Relaxed structures: Zn0.6875Cd0.3125Se/Zn0.5625Mg0.4375Se on Zn0.75Cd0.25Se(001)

Each layer is strained to the substrate's lattice, and an alloy is one quasirandom cell.

Bulk Zn0.5625Mg0.4375Se, strained in its (001) plane (7 Mg, 16 Se and 9 Zn atoms), relaxed in r2SCAN+rVV10:
32
Lattice="8.1515 0 0 0 8.1515 0 0 0 11.5662" pbc="T T T"
Zn 0.023 0.026 0.675
Zn 4.049 0.03 0.67
Zn 0.028 4.046 0.693
Mg 4.047 4.048 0.692
Se 6.111 0 2.017
Se 2.037 0.071 2.088
Se 6.17 4.073 2.108
Se 1.979 4.01 2.19
Zn 2.026 1.998 3.603
Mg 6.132 2 3.585
Mg 6.135 6.147 3.59
Mg 2.027 6.157 3.595
Se 4.017 1.977 5.044
Se 0.062 1.968 5.067
Se 0.004 6.174 5.136
Se 4.079 6.169 5.113
Zn 4.048 0.021 6.54
Mg 0.027 4.048 6.546
Mg 4.051 4.05 6.545
Zn 0.022 0.02 6.552
Se 6.116 0.067 7.904
Se 6.115 4.026 8.026
Se 2.03 8.149 7.979
Se 2.037 4.08 8.097
Zn 2.024 2.005 9.412
Zn 6.126 2.01 9.402
Zn 2.024 6.148 9.431
Mg 6.123 6.157 9.425
Se -0.001 2.031 10.82
Se 4.076 1.977 10.765
Se 4.011 6.174 10.849
Se 0.064 6.116 10.901

A superlattice of the two layers (6 Cd, 11 Mg, 48 Se and 31 Zn atoms), relaxed in r2SCAN:
96
Lattice="8.1515 0 0 0 8.1515 0 0 0 34.8384" pbc="T T T"
Zn 0.011 0.008 0.762
Cd 4.077 0.011 0.762
Zn 0.009 4.069 0.795
Zn 4.067 4.066 0.79
Se 2.039 4.078 2.2
Se 6.116 4.074 2.197
Se 1.927 8.148 2.255
Se 6.234 8.149 2.256
Zn 2.003 2.041 3.598
Zn 6.154 2.042 3.605
Zn 2.005 6.109 3.613
Zn 6.158 6.109 3.631
Se 4.073 1.945 4.912
Se 4.065 6.215 4.947
Se 0.008 2.052 5.035
Se 0.024 6.1 5.074
Zn 0.024 0.021 6.446
Zn 4.05 0.025 6.431
Zn 0.024 4.055 6.451
Cd 4.038 4.065 6.459
Se 6.11 0.005 7.786
Se 2.039 0.113 7.894
Se 6.227 4.076 7.883
Se 1.912 3.972 7.993
Zn 1.99 2.027 9.479
Cd 6.152 2.015 9.492
Cd 1.999 6.143 9.466
Cd 6.17 6.142 9.479
Se 3.963 2.137 10.943
Se 0.105 2.013 11.08
Se 4.081 6.009 11.052
Se 0.011 6.128 11.188
Zn 0.026 0.021 12.53
Cd 4.066 0.028 12.511
Zn 0.022 4.047 12.503
Zn 4.054 4.046 12.497
Se 2.038 4.066 13.928
Se 6.114 4.053 13.888
Se 1.935 0.001 14.035
Se 6.228 0.01 13.998
Zn 6.145 2.057 15.34
Zn 6.145 6.086 15.327
Zn 2.012 2.057 15.358
Zn 2.012 6.087 15.353
Se 4.082 2.002 16.681
Se 4.079 6.144 16.686
Se 8.15 2.069 16.774
Se 0.003 6.076 16.777
Zn 0.009 0.005 18.125
Zn 4.067 0.005 18.102
Zn 0.01 4.063 18.209
Mg 4.068 4.064 18.17
Se 2.044 0.041 19.528
Se 6.107 8.141 19.487
Se 6.157 4.079 19.622
Se 1.994 4.027 19.663
Zn 2.029 1.987 21.05
Mg 6.123 1.987 21.062
Mg 2.028 6.157 21.086
Mg 6.123 6.156 21.086
Se 0.065 1.973 22.529
Se 4.01 1.98 22.516
Se 0.001 6.167 22.616
Se 4.074 6.164 22.602
Zn 0.025 0.023 24.021
Zn 4.047 0.025 24.014
Mg 0.025 4.045 24.037
Mg 4.049 4.047 24.036
Se 6.116 0.063 25.38
Se 2.031 0.001 25.455
Se 6.113 4.021 25.515
Se 2.037 4.079 25.588
Zn 2.03 1.999 26.907
Zn 6.123 1.997 26.893
Zn 2.027 6.157 26.922
Mg 6.119 6.158 26.909
Se 0.001 2.012 28.309
Se 4.077 1.964 28.272
Se 4.014 6.188 28.349
Se 0.06 6.139 28.384
Zn 0.026 4.05 29.71
Mg 4.045 4.05 29.74
Zn 0.026 0.027 29.774
Zn 4.048 0.029 29.776
Se 6.115 0.004 31.138
Se 6.181 4.075 31.121
Se 2.034 0.071 31.221
Se 1.961 4.014 31.209
Zn 1.997 2.055 32.694
Mg 6.151 2.055 32.656
Mg 2.002 6.103 32.678
Mg 6.153 6.099 32.655
Se 4.029 2.158 34.078
Se 4.085 5.992 34.119
Se 0.045 2.041 34.202
Se 8.147 6.111 34.242
